Crystal record: Mg2PbI6 (C2/m)

Mg2PbI6 was built from Mg2CdI6 (C2/m; itself a constructed crystal) by replacing Cd by Ca, then replacing Ca by Pb.

The geometry is from r2SCAN+rVV10 (500 eV cutoff) under symmetry constraints. Single-point runs followed with the hybrid HSE06. Values from rVV10 follow a separate relaxation.

Computing times, on virtual CPUs of a shared AMD EPYC server
Method | k-points | One run
r2SCAN+rVV10 | 7×4×7 | 2 min on 2 CPUs
rVV10 | 7×4×7 | 1.7 min on 1 CPU
r2SCAN+rVV10 (second run) | 7×4×7 | 60 s on 2 CPUs
HSE06 | 7×4×7 | 59 s on 12 CPUs
DSH | 4×2×4 | 1.9 min on 2 CPUs
One run is the wall time to compute the 9-atom cell from scratch, at fixed geometry with those k-points, plus any analysis of its bands, orbitals and charges, which differs between methods. One run of DSH leaves out the run for its permittivity.

Spin-orbit coupling is left out of the properties listed below, though the crystal holds I and Pb. The formation energy's elemental references include the I2 molecule.

The crystal is monoclinic (C2/m). Its primitive cell in fractional coordinates:
a, b, c = 4.259, 8.759, 9.469 Å; α, β, γ = 101.69°, 103°, 90°
Mg 0.3304 0.6586 0.6609
Mg 0.6696 0.3414 0.3391
Pb 0 0 0
I 0.1769 0.1111 0.3538
I 0.8231 0.8889 0.6462
I 0.1688 0.5744 0.3375
I 0.8312 0.4256 0.6625
I 0.493 0.725 0.9859
I 0.507 0.275 0.0141

At 0 K, r2SCAN+rVV10 finds no imaginary vibration at the zone centre.

Band gap (eV): r2SCAN+rVV10 gives 2.98, HSE06 gives 3.34, rVV10 gives 2.46
Formation energy (eV/atom): r2SCAN+rVV10 gives −1.317, rVV10 gives −1.251
Volume per atom (Å³): r2SCAN+rVV10 gives 37.41, rVV10 gives 37.86
Bulk modulus (GPa): rVV10 gives 18
Harmonic-mean electron mass (m_e): r2SCAN+rVV10 gives 0.527, HSE06 gives 0.509, rVV10 gives 0.485
Harmonic-mean hole mass (m_e): r2SCAN+rVV10 gives 0.90, HSE06 gives 0.86, rVV10 gives 0.89

In r2SCAN+rVV10 the gap is indirect; the valence edge is mainly I p; the conduction edge is mainly Pb p and I p.